Relaxed surfaces of LiHfGe (I4/mmm)

Miller indices refer to the conventional cell with roughly a = 3.7 Å, c = 14.8 Å. A slab's termination, or an adsorbate's site, needn't be the most stable one. Unless it was free, the lattice is the bulk crystal's, which may come from another functional.

A (112) slab (10 Ge, 10 Hf and 10 Li atoms), relaxed in r2SCAN:
30
Lattice="5.3378 0 0 0 7.7431 0 0 0 26.184" pbc="T T F"
Ge 0 1.919 7.349
Hf 2.669 2.452 7.943
Li 1.316 7.339 7.935
Li 4.021 7.339 7.935
Ge 2.669 5.045 8.412
Hf 0 4.265 8.617
Ge 2.669 0.857 10.02
Hf 0 1.531 10.235
Li 1.344 6.366 10.518
Li 3.994 6.366 10.518
Hf 2.669 3.472 10.943
Ge 0 4.114 11.241
Ge 0 7.727 12.505
Hf 2.669 0.594 12.72
Li 1.334 5.443 13.092
Li 4.003 5.443 13.092
Hf 0 2.55 13.464
Ge 2.669 3.159 13.679
Ge 2.669 6.772 14.943
Hf 0 7.415 15.241
Li 1.325 4.521 15.666
Li 4.013 4.521 15.666
Hf 2.669 1.612 15.949
Ge 0 2.287 16.164
Hf 2.669 6.622 17.567
Ge 0 5.842 17.772
Hf 0 0.692 18.241
Li 1.352 3.548 18.249
Li 3.985 3.548 18.249
Ge 2.669 1.224 18.835

A (001) slab (4 Ge, 4 Hf and 4 Li atoms), relaxed in r2SCAN:
12
Lattice="3.7744 0 0 0 3.7744 0 0 0 29.5373" pbc="T T F"
Li 1.887 0 7.606
Ge 0 0 9.362
Hf 1.887 1.887 10.112
Hf 0 0 12.112
Ge 1.887 1.887 12.827
Li 1.887 0 14.761
Li 0 1.887 14.776
Ge 1.887 1.887 16.71
Hf 0 0 17.426
Hf 1.887 1.887 19.426
Ge 0 0 20.175
Li 0 1.887 21.932

A (110) slab (10 Ge, 10 Hf and 10 Li atoms), relaxed in r2SCAN:
30
Lattice="5.3378 0 0 -2.6689 7.2686 0 0 0 28.3445" pbc="T T F"
Li 0.087 0 7.296
Ge 0.089 2.073 8.651
Ge 2.758 5.196 8.651
Hf 2.758 2.609 9.039
Hf 0.089 4.659 9.039
Li 1.357 0 10.013
Li 4.159 0 10.013
Ge 2.758 1.886 11.548
Hf 0.089 2.609 11.509
Hf 2.758 4.659 11.509
Ge 0.089 5.383 11.548
Li 1.402 0 12.824
Li 4.114 0 12.825
Ge 0.089 1.932 14.172
Hf 2.758 2.598 14.172
Hf 0.089 4.671 14.172
Ge 2.758 5.337 14.172
Li 1.402 0 15.52
Li 4.114 0 15.52
Ge 2.758 1.886 16.797
Hf 0.089 2.609 16.835
Hf 2.758 4.659 16.835
Ge 0.089 5.383 16.797
Li 1.357 0 18.331
Li 4.159 0 18.331
Hf 2.758 2.609 19.305
Hf 0.089 4.659 19.305
Ge 0.089 2.073 19.694
Ge 2.758 5.196 19.694
Li 0.087 0 21.049

A (001) slab (4 Ge, 4 Hf and 4 Li atoms), relaxed in r2SCAN with the first 5 atoms held:
12
Lattice="3.7744 0 0 0 3.7744 0 0 0 27.5895" pbc="T T F"
Hf 0 0 12.184
Ge 1.887 1.887 12.821
Li 1.887 0 14.769
Li 0 1.887 14.769
Ge 1.887 1.887 16.716
Li 1.887 0 7.612
Li 0 1.887 7.612
Ge 0 0 9.433
Hf 1.887 1.887 10.101
Hf 0 0 17.297
Hf 1.887 1.887 19.492
Ge 0 0 20.014

A (114) slab (10 Ge, 10 Hf and 10 Li atoms), relaxed in r2SCAN:
30
Lattice="5.3378 0 0 2.6689 9.018 0 0 0 25.7558" pbc="T T F"
Li 1.606 1.012 7.339
Ge 2.614 3.379 7.475
Hf 5.284 3.583 8.177
Ge 5.312 5.97 9.339
Hf 2.645 5.211 9.36
Li 6.627 8.25 9.601
Ge 5.354 1.423 9.661
Li 3.987 8.189 9.778
Hf 2.677 2.139 10.117
Hf 5.322 3.716 11.326
Li 6.635 6.669 11.743
Ge 2.648 4.299 11.824
Li 4.016 6.638 11.785
Ge 5.331 9.012 11.866
Hf 5.33 0.53 12.259
Hf 2.661 2.169 13.497
Ge 5.331 2.705 13.89
Ge 2.648 7.418 13.932
Li 6.635 5.048 14.013
Li 4.016 5.079 13.97
Hf 5.322 8.001 14.43
Hf 5.346 0.56 15.638
Li 3.987 3.529 15.978
Ge 2.685 1.276 16.094
Li 1.289 3.467 16.155
Ge 5.312 5.748 16.417
Hf 2.645 6.506 16.395
Hf 5.284 8.134 17.578
Ge 2.614 8.338 18.28
Li 4.275 1.687 18.417

A (116) slab (12 Ge, 12 Hf and 12 Li atoms), relaxed in r2SCAN:
36
Lattice="5.3378 0 0 0 10.8139 0 0 0 26.4671" pbc="T T F"
Ge 0 1.474 7.484
Hf 2.669 1.52 8.15
Li 1.364 7.976 8.79
Li 3.973 7.976 8.79
Ge 2.669 10.033 9.309
Hf 0 2.964 9.655
Ge 2.669 3.693 9.743
Hf 0 10.657 9.783
Li 1.37 5.847 10.586
Li 3.967 5.847 10.586
Ge 0 8.109 10.948
Hf 2.669 1.147 11.303
Hf 2.669 8.585 11.629
Ge 0 1.58 11.904
Li 1.357 3.904 12.302
Li 3.981 3.904 12.302
Ge 2.669 6.161 12.887
Hf 0 9.915 13.09
Hf 0 6.718 13.377
Ge 2.669 10.472 13.58
Li 1.357 1.915 14.165
Li 3.981 1.915 14.165
Ge 0 4.239 14.563
Hf 2.669 8.048 14.838
Hf 2.669 4.673 15.165
Ge 0 8.524 15.519
Li 1.37 10.786 15.881
Li 3.967 10.786 15.881
Ge 2.669 2.126 16.725
Hf 0 5.976 16.684
Hf 0 2.856 16.812
Ge 2.669 6.6 17.159
Li 1.364 8.657 17.677
Li 3.973 8.657 17.677
Hf 2.669 4.299 18.317
Ge 0 4.346 18.984

A (213) slab (28 Ge, 28 Hf and 28 Li atoms), relaxed in r2SCAN:
84
Lattice="8.4398 0 0 -1.688 15.394 0 0 0 26.1581" pbc="T T F"
Li 5.633 15.062 7.39
Hf 0.295 4.292 7.92
Hf -0.483 12.073 7.895
Ge 2.725 5.226 7.973
Li 0.657 7.321 7.999
Ge 1.957 13.017 7.956
Li 0.06 15.08 8.11
Ge 0.195 1.737 8.3
Ge -0.574 9.533 8.295
Li 3.309 7.658 8.957
Li 2.59 15.348 9.043
Hf 2.505 2.838 9.332
Hf 1.693 10.616 9.3
Hf 4.996 4.911 9.398
Hf 4.192 12.643 9.402
Li 6.042 8.042 9.458
Ge 7.534 5.831 9.644
Ge 6.717 13.59 9.618
Li 6.842 0.328 9.929
Ge 5.125 2.318 9.895
Ge 4.302 10.027 9.864
Li 0.891 0.531 10.622
Li 0.023 8.228 10.59
Hf 6.832 10.988 10.631
Hf 7.65 3.253 10.668
Hf 1.661 5.475 10.753
Hf 0.845 13.23 10.754
Ge 4.173 6.449 11.34
Ge 3.349 14.162 11.374
Li 3.403 0.84 11.532
Li 2.57 8.543 11.491
Ge 1.67 2.9 11.817
Ge 0.839 10.641 11.776
Li 5.119 8.795 12.112
Li 5.912 1.126 12.235
Hf 4.214 3.825 12.239
Hf 3.392 11.524 12.212
Hf 6.759 6.036 12.292
Hf 5.929 13.748 12.302
Ge 0.844 7.001 12.884
Ge -0.004 14.696 12.918
Li -0.021 1.372 13.073
Li -0.823 9.101 13.085
Ge 5.912 11.171 13.24
Ge 6.752 3.473 13.274
Hf 0.837 4.437 13.866
Hf 3.382 6.648 13.919
Li 1.684 9.347 13.924
Hf -0.021 12.12 13.857
Hf 2.516 14.343 13.946
Li 2.476 1.678 14.047
Ge 5.925 7.573 14.341
Ge 5.068 15.227 14.382
Li 4.193 9.634 14.626
Li 5.026 1.93 14.667
Ge 3.423 4.024 14.818
Ge 2.558 11.706 14.784
Hf 5.935 4.998 15.406
Hf 5.063 12.638 15.404
Hf -0.054 7.22 15.49
Li 6.705 9.942 15.536
Hf -0.924 14.88 15.527
Li 7.572 2.245 15.569
Li 0.754 10.145 16.23
Ge 3.293 0.446 16.294
Ge 2.471 8.155 16.263
Ge 0.061 4.642 16.514
Ge -0.809 12.277 16.54
Li 1.554 2.431 16.7
Hf 2.599 5.562 16.76
Hf 5.091 7.635 16.826
Hf 1.716 13.224 16.756
Hf 4.215 15.251 16.858
Li 3.318 10.52 17.115
Li 4.287 2.816 17.201
Ge 8.17 0.94 17.863
Ge 7.401 8.737 17.858
Li 5.848 10.787 18.048
Li 6.939 3.152 18.159
Ge 4.871 5.247 18.185
Hf 7.301 6.182 18.238
Ge 3.95 12.851 18.202
Hf 6.391 13.794 18.263
Li 0.275 10.805 18.768

A (314) slab (18 Ge, 18 Hf and 18 Li atoms), relaxed in r2SCAN:
54
Lattice="7.7431 0 0 1.8398 11.793 0 0 0 26.2583" pbc="T T F"
Ge 3.589 11.65 7.45
Ge 4.187 9.257 7.6
Li 2.503 6.998 8.012
Li 7.189 0.545 8.322
Hf 5.938 11.138 8.64
Hf 2.408 1.949 9.049
Ge 5.018 1.744 9.477
Ge 1.904 4.661 9.539
Li 7.297 3.183 9.556
Li 8.174 8.922 9.568
Hf 5.041 7.91 9.68
Hf 3.351 10.437 10.144
Li 7.386 5.632 10.673
Hf 4.244 4.055 10.763
Li 8.174 11.473 10.845
Ge 0.793 1.121 10.946
Ge 6 9.986 10.978
Hf 2.495 6.843 11.179
Hf 3.436 0.722 11.782
Li 6.337 2.1 11.931
Ge 5.082 6.406 11.894
Li 7.272 7.93 12.031
Ge 1.756 9.354 12
Hf 1.527 3.423 12.216
Hf 4.376 8.977 12.903
Li 6.363 4.443 13.129
Ge 8.621 5.913 13.088
Li 7.283 10.34 13.129
Ge 4.105 2.974 13.17
Hf 2.447 11.703 13.355
Hf 3.457 5.463 14.042
Li 5.454 0.957 14.227
Li 6.389 6.787 14.328
Ge 5.067 11.326 14.258
Ge 7.644 2.481 14.365
Hf 1.547 8.165 14.477
Hf 2.488 2.043 15.08
Ge 4.19 7.766 15.312
Ge 8.567 10.693 15.28
Li 6.392 9.207 15.414
Hf 8.483 4.831 15.496
Li 5.34 3.254 15.585
Hf 3.473 10.242 16.114
Hf 7.685 0.976 16.578
Ge 3.08 4.225 16.719
Li 5.43 5.704 16.702
Li 6.392 11.758 16.69
Ge 7.709 7.142 16.781
Hf 2.575 6.937 17.209
Hf 8.628 9.542 17.618
Li 5.537 8.342 17.936
Li 2.48 1.889 18.246
Ge 2.637 11.423 18.658
Ge 3.234 9.03 18.809
